Relaxed point defects in Sc2TcSi2 (P4/mbm)

Each is one defect in a periodic cell, named by the atoms that it adds and removes. Nearby atoms may have rearranged, and its site needn't be the most stable one. Unless it was free, the lattice is the bulk crystal's, which may come from another functional.

One Sc vacancy (Sc23Si24Tc12), relaxed in r2SCAN:
59
Lattice="6.5436 6.5436 0 -6.5436 6.5436 0 0 0 11.6624" pbc="T T T"
Tc 0.004 0.02 0.036
Si 0.879 2.482 0.014
Tc -3.251 3.276 0.036
Si -0.79 4.151 0.014
Si -4.104 5.712 0.011
Si 4.072 7.344 0.032
Si 0.859 8.984 0.004
Si -0.832 10.674 0.004
Si 2.304 5.576 0.109
Sc -1.139 2.133 1.944
Sc 4.375 5.319 1.944
Sc -2.077 5.439 1.944
Sc 2.048 7.647 1.944
Sc -4.376 7.739 1.944
Sc -1.14 8.675 1.944
Sc 1.16 10.975 1.944
Si 2.304 5.576 3.779
Tc 0.004 0.02 3.852
Si 0.879 2.482 3.873
Tc -3.251 3.276 3.852
Si -0.79 4.151 3.873
Si -4.104 5.712 3.876
Si 4.072 7.344 3.856
Si -2.415 7.4 3.893
Si 0.859 8.984 3.884
Si -0.832 10.674 3.884
Tc -0.002 6.554 3.966
Tc -3.261 9.813 3.966
Sc -1.166 2.106 5.773
Sc -2.127 5.383 5.823
Sc 4.408 5.389 5.809
Sc -4.432 7.688 5.823
Sc 2.117 7.68 5.809
Sc -1.144 8.671 5.842
Sc 1.16 10.975 5.813
Sc 1.145 4.417 5.879
Si 0.82 2.402 7.775
Tc 3.269 3.269 7.775
Si -0.87 4.092 7.775
Si -4.124 5.691 7.775
Si 2.442 5.714 7.775
Tc -0.003 6.54 7.775
Tc 6.538 6.539 7.775
Si -2.433 7.383 7.775
Si 4.129 7.401 7.775
Si 0.859 8.975 7.775
Tc 3.268 9.81 7.775
Si -0.84 10.675 7.775
Sc 1.145 4.417 9.671
Sc -2.127 5.383 9.727
Sc 4.408 5.389 9.741
Sc -4.432 7.688 9.727
Sc 2.117 7.68 9.741
Sc -1.144 8.671 9.708
Sc 1.16 10.975 9.737
Sc -1.166 2.106 9.777
Tc -0.002 6.554 11.584
Tc -3.261 9.813 11.584
Si -2.415 7.4 11.657

One Tc vacancy (Sc24Si24Tc11), relaxed in r2SCAN:
59
Lattice="6.5436 6.5436 0 -6.5436 6.5436 0 0 0 11.6624" pbc="T T T"
Si 0.857 2.508 0
Tc -3.272 3.272 0
Tc 3.272 3.272 0
Si -0.845 4.143 0
Si -4.035 5.687 0
Si 2.401 5.698 0
Tc 0 6.544 0
Si -2.401 7.389 0
Si 4.035 7.4 0
Si 0.845 8.944 0
Si -0.857 10.579 0
Sc -1.178 2.144 1.923
Sc 1.135 4.429 1.948
Sc -2.115 5.408 1.948
Sc 4.4 5.365 1.923
Sc -4.4 7.722 1.923
Sc 2.115 7.679 1.948
Sc -1.135 8.658 1.948
Sc 1.178 10.943 1.923
Si 0.835 2.406 3.883
Tc -3.272 3.272 3.885
Tc 3.272 3.272 3.885
Si -0.847 4.111 3.883
Si -4.138 5.709 3.883
Si 2.433 5.696 3.883
Tc 0 6.544 3.889
Si -2.433 7.391 3.883
Si 4.138 7.379 3.883
Si 0.847 8.976 3.883
Si -0.835 10.681 3.883
Tc 0 0 4.037
Sc -1.172 2.144 5.831
Sc 1.144 4.434 5.831
Sc -2.109 5.4 5.831
Sc 4.4 5.372 5.831
Sc -4.4 7.715 5.831
Sc 2.109 7.687 5.831
Sc -1.144 8.653 5.831
Sc 1.172 10.943 5.831
Tc 0 0 7.625
Si 0.835 2.406 7.78
Tc -3.272 3.272 7.778
Tc 3.272 3.272 7.778
Si -0.847 4.111 7.779
Si -4.138 5.709 7.78
Si 2.433 5.696 7.779
Tc 0 6.544 7.773
Si -2.433 7.391 7.779
Si 4.138 7.379 7.78
Si 0.847 8.976 7.779
Si -0.835 10.681 7.78
Sc -1.178 2.144 9.739
Sc 1.135 4.429 9.714
Sc -2.115 5.408 9.714
Sc 4.4 5.365 9.739
Sc -4.4 7.722 9.739
Sc 2.115 7.679 9.714
Sc -1.135 8.658 9.714
Sc 1.178 10.943 9.739

One Si vacancy (Sc24Si23Tc12), relaxed in r2SCAN:
59
Lattice="6.5436 6.5436 0 -6.5436 6.5436 0 0 0 11.6624" pbc="T T T"
Si 0.826 2.412 0
Si -0.86 4.098 0
Si -4.116 5.699 0
Tc -0.044 6.54 0
Si 4.074 7.346 0
Si -2.429 7.387 0
Si 0.839 8.963 0
Tc -3.276 9.771 0
Tc 3.255 9.827 0
Si -0.852 10.654 0
Tc 0.011 13.071 0
Sc -1.173 2.098 1.918
Sc 1.161 4.433 1.867
Sc -2.117 5.4 1.937
Sc 4.441 5.405 1.931
Sc -4.415 7.699 1.937
Sc 2.133 7.712 1.931
Sc -1.151 8.665 1.943
Sc 1.149 10.964 1.937
Si 0.842 2.432 3.867
Tc 3.269 3.271 3.858
Si -0.84 4.114 3.867
Si -4.117 5.698 3.883
Si 2.42 5.691 3.858
Tc 0 6.54 3.858
Tc 6.533 6.542 3.878
Si -2.425 7.39 3.884
Si 4.115 7.387 3.892
Si 0.845 8.964 3.883
Tc 3.27 9.805 3.878
Si -0.851 10.66 3.883
Sc -1.147 2.125 5.831
Sc 1.152 4.424 5.831
Sc -2.109 5.392 5.831
Sc 4.417 5.392 5.831
Sc -4.423 7.707 5.831
Sc 2.12 7.689 5.831
Sc -1.152 8.664 5.831
Sc 1.148 10.964 5.831
Si 0.842 2.432 7.795
Tc 3.269 3.271 7.805
Si -0.84 4.114 7.795
Si -4.117 5.698 7.78
Si 2.42 5.691 7.805
Tc 0 6.54 7.805
Tc 6.533 6.542 7.784
Si -2.425 7.39 7.778
Si 4.115 7.387 7.771
Si 0.845 8.964 7.779
Tc 3.27 9.805 7.784
Si -0.851 10.66 7.779
Sc -1.173 2.098 9.745
Sc -2.117 5.4 9.725
Sc 4.441 5.405 9.732
Sc -4.415 7.699 9.725
Sc 2.133 7.712 9.732
Sc -1.151 8.665 9.719
Sc 1.149 10.964 9.725
Sc 1.161 4.433 9.795
